Relaxed point defects in Ca8Te9Sn2 (P-3m1)

Each is one defect in a periodic cell, named by the atoms that it adds and removes. Nearby atoms may have rearranged, and its site needn't be the most stable one. Unless it was free, the lattice is the bulk crystal's, which may come from another functional.

One Ca vacancy (Ca31Sn8Te36), relaxed in r2SCAN:
75
Lattice="-9.163 0 0 4.5815 -7.9354 0 0 0 35.2129" pbc="T T T"
Te -2.288 -3.968 0.002
Te 2.292 -3.968 0.002
Te -4.58 -0.001 0.002
Te 0.002 -0.002 0.002
Ca -4.579 -5.292 1.846
Ca 0.002 -5.294 1.847
Ca -6.868 -1.323 1.847
Ca -2.29 -1.323 1.847
Te -2.291 -6.613 3.645
Te 2.296 -6.612 3.645
Te -4.579 -2.65 3.645
Te 0.002 -2.647 3.644
Ca -2.281 -3.965 5.493
Ca 2.286 -3.965 5.493
Ca -4.579 -0.002 5.491
Ca 0.003 -0.01 5.493
Te -4.579 -5.292 7.282
Te 0.003 -5.309 7.291
Te -6.855 -1.316 7.291
Te -2.302 -1.316 7.291
Ca 0.003 -2.647 9.121
Ca -2.326 -6.592 9.154
Ca 2.332 -6.592 9.155
Ca -4.579 -2.691 9.155
Te -2.26 -3.953 10.937
Te 2.265 -3.953 10.937
Te -4.579 -0.002 10.941
Te 0.002 -0.034 10.937
Ca 0.002 -5.286 12.683
Ca -6.875 -1.326 12.683
Ca -2.282 -1.328 12.682
Te -2.517 -6.482 14.324
Te 2.518 -6.483 14.324
Te -4.58 -2.907 14.324
Te 0.003 -2.647 14.422
Sn -2.29 -6.613 17.002
Sn 2.285 -6.611 17.002
Sn -4.586 -2.641 17.002
Sn -0.005 -2.642 17.138
Sn -4.583 -5.289 18.047
Sn -0.003 -5.305 18.04
Sn -6.861 -1.313 18.04
Sn -2.311 -1.311 18.04
Te -4.583 -5.29 20.785
Te -0.001 -5.294 20.781
Te -6.869 -1.32 20.781
Te -2.294 -1.321 20.781
Ca -2.289 -6.614 22.474
Ca 2.288 -6.614 22.475
Ca -4.582 -2.642 22.475
Ca 0 -2.645 22.466
Te -2.29 -3.967 24.284
Te 2.289 -3.967 24.284
Te -4.582 0 24.289
Te -0.001 -0.001 24.284
Ca -4.582 -5.29 26.129
Ca 0 -5.289 26.131
Ca -6.873 -1.323 26.131
Ca -2.29 -1.323 26.131
Te -2.291 -6.613 27.929
Te 2.291 -6.613 27.929
Te -4.581 -2.646 27.929
Te 0 -2.645 27.93
Ca -2.29 -3.968 29.774
Ca 2.292 -3.968 29.774
Ca -4.581 0 29.773
Ca 0.001 0 29.774
Te -4.58 -5.291 31.572
Te 0.001 -5.291 31.572
Te -6.871 -1.323 31.572
Te -2.29 -1.323 31.572
Ca -2.29 -6.614 33.417
Ca 2.293 -6.613 33.417
Ca -4.58 -2.646 33.417
Ca 0.002 -2.646 33.416
